Relaxed surfaces of Co2MnP (Fm-3m)

Miller indices refer to the conventional cell with roughly a = 5.6 Å. A slab's termination, or an adsorbate's site, needn't be the most stable one. Unless it was free, the lattice is the bulk crystal's, which may come from another functional.

A (110) slab (12 Co, 6 Mn and 6 P atoms, net moment 35.2 μB), relaxed in r2SCAN:
24
Lattice="3.9484 0 0 0 5.5839 0 0 0 24.1511" pbc="T T F"
Mn 0 0 6.906
Co 1.974 1.49 7.245
P 0 2.792 7.222
Co 1.974 4.094 7.245
P 1.974 0 8.968
Co 0 1.372 9.12
Co 0 4.212 9.12
Mn 1.974 2.792 9.198
Mn 0 0 11.077
Co 1.974 1.386 11.12
P 0 2.792 11.086
Co 1.974 4.198 11.12
Co 0 1.406 13.031
Co 0 4.178 13.031
P 1.974 0 13.065
Mn 1.974 2.792 13.074
Mn 0 0 14.953
Co 1.974 1.42 15.031
Co 1.974 4.164 15.031
P 0 2.792 15.184
P 1.974 0 16.929
Co 0 1.302 16.906
Co 0 4.282 16.906
Mn 1.974 2.792 17.245

A (111) slab (16 Co, 8 Mn and 8 P atoms, net moment 48 μB), relaxed in r2SCAN:
32
Lattice="3.9484 0 0 0 6.8389 0 0 0 27.1756" pbc="T T F"
P 0 2.198 7.391
Co 1.974 1.25 8.016
Co 0 4.429 7.974
Mn 0 6.816 8.628
Mn 1.974 3.463 8.773
Co 1.974 5.728 9.557
Co 0 2.267 9.671
P 1.974 1.12 10.341
P 0 4.589 10.313
Co 0 6.838 11.147
Co 1.974 3.417 11.202
Mn 0 2.277 12.019
Mn 1.974 5.7 11.968
Co 1.974 1.132 12.774
Co 0 4.566 12.781
P 1.974 3.431 13.598
P 0 6.827 13.577
Co 0 2.288 14.402
Co 1.974 5.692 14.395
Mn 1.974 1.143 15.156
Mn 0 4.558 15.207
Co 0 0.003 15.973
Co 1.974 3.42 16.029
P 0 2.3 16.835
P 1.974 5.67 16.862
Co 1.974 1.152 17.504
Co 0 4.531 17.619
Mn 0 6.795 18.402
Mn 1.974 3.443 18.548
Co 0 2.169 19.16
Co 1.974 5.829 19.202
P 1.974 1.221 19.784

A (331) slab (32 Co, 16 Mn and 16 P atoms, net moment 94.7 μB), relaxed in r2SCAN with the first 26 atoms held:
64
Lattice="7.8969 0 0 1.9742 8.6054 0 0 0 24.5284" pbc="T T F"
Mn 3.948 6.341 10.343
Mn 7.897 6.341 10.343
Co 1.974 4.982 10.663
Co 5.923 4.982 10.663
P 3.948 3.623 10.983
P 7.897 3.623 10.983
Co 1.974 2.265 11.303
Co 5.923 2.265 11.303
Mn 3.948 0.906 11.624
Mn 7.897 0.906 11.624
Co 3.948 8.153 11.944
Co 7.897 8.153 11.944
P 1.974 6.794 12.264
P 5.923 6.794 12.264
Co 3.948 5.435 12.584
Co 7.897 5.435 12.584
Mn 1.974 4.076 12.905
Mn 5.923 4.076 12.905
Co 3.948 2.718 13.225
Co 7.897 2.718 13.225
P 1.974 1.359 13.545
P 5.923 1.359 13.545
Co 0 0 13.865
Co 3.948 0 13.865
Mn 3.948 7.247 14.186
Mn 7.897 7.247 14.186
P 3.945 2.598 7.361
Co 5.808 1.303 7.541
Co 2.09 1.295 7.553
Mn 5.926 8.395 7.595
Mn 1.973 8.512 7.645
Co 3.932 7.147 8.197
Co 7.915 7.172 8.221
P 1.962 5.905 8.482
P 5.933 5.908 8.477
Co 3.946 4.559 8.733
Co 7.895 4.645 8.813
Mn 1.944 3.226 8.934
Mn 5.951 3.224 8.935
Co 7.897 1.776 9.352
Co 3.949 1.782 9.459
P 1.961 0.437 9.646
P 5.934 0.438 9.636
Co 1.982 7.706 10.047
Co 5.915 7.707 10.039
Co 1.982 5.881 14.49
Co 5.915 5.881 14.482
P 3.961 4.545 14.883
P 7.885 4.544 14.892
Co 1.973 3.2 15.07
Co 5.923 3.206 15.177
Mn 3.979 1.756 15.595
Mn 7.869 1.758 15.593
Co 5.925 0.337 15.716
Co 1.976 0.423 15.795
P 5.935 7.683 16.047
P 1.964 7.679 16.051
Co 3.965 6.44 16.332
Co 7.878 6.415 16.308
Mn 5.924 5.076 16.883
Mn 1.97 5.193 16.933
Co 3.833 3.687 16.975
Co 8.011 3.679 16.988
P 1.977 2.384 17.168

A (210) slab (36 Co, 18 Mn and 18 P atoms, net moment 104.9 μB), relaxed in r2SCAN:
72
Lattice="5.5839 0 0 0 12.4861 0 0 0 25.5175" pbc="T T F"
Mn 0 0.096 7.12
P 2.792 12.353 7.382
Co 1.337 4.332 7.879
Co 4.247 4.332 7.879
Co 1.428 10.63 7.931
Co 4.156 10.63 7.931
Mn 2.792 2.378 8.101
Mn 0 8.615 8.166
P 0 2.543 8.459
P 2.792 8.765 8.471
Co 1.38 0.613 9.095
Co 4.204 0.613 9.095
Co 1.491 6.821 9.071
Co 4.093 6.821 9.071
P 2.792 4.946 9.462
Mn 0 5.022 9.65
P 0 11.186 9.625
Mn 2.792 11.236 9.763
Co 1.416 3.084 10.244
Co 4.168 3.084 10.244
Co 1.369 9.335 10.272
Co 4.215 9.335 10.272
P 0 7.44 10.754
Mn 0 1.246 10.925
P 2.792 1.255 10.899
Mn 2.792 7.49 10.92
Co 1.389 5.624 11.534
Co 4.195 5.624 11.534
Co 1.382 11.864 11.576
Co 4.202 11.864 11.576
Mn 2.792 3.749 12.088
P 0 3.757 12.089
Mn 0 9.967 12.136
P 2.792 9.976 12.159
Co 1.409 1.873 12.759
Co 4.175 1.873 12.759
Co 1.389 8.116 12.759
Co 4.195 8.116 12.759
Mn 0 6.265 13.382
P 2.792 6.256 13.359
P 0 12.475 13.428
Mn 2.792 12.483 13.429
Co 1.382 4.368 13.942
Co 4.202 4.368 13.942
Co 1.389 10.608 13.983
Co 4.195 10.608 13.983
Mn 0 2.5 14.592
P 2.792 2.491 14.618
Mn 2.792 8.742 14.598
P 0 8.792 14.763
Co 1.369 6.897 15.245
Co 4.215 6.897 15.245
Co 1.416 0.662 15.274
Co 4.168 0.662 15.274
Mn 2.792 4.996 15.755
P 0 5.046 15.892
Mn 0 11.209 15.868
P 2.792 11.286 16.055
Co 1.38 3.133 16.423
Co 4.204 3.133 16.423
Co 1.491 9.411 16.447
Co 4.093 9.411 16.447
P 2.792 7.466 17.046
P 0 1.202 17.058
Mn 2.792 1.368 17.416
Mn 0 7.617 17.351
Co 1.428 5.602 17.586
Co 4.156 5.602 17.586
Co 1.337 11.899 17.639
Co 4.247 11.899 17.639
P 2.792 3.879 18.135
Mn 0 3.65 18.397
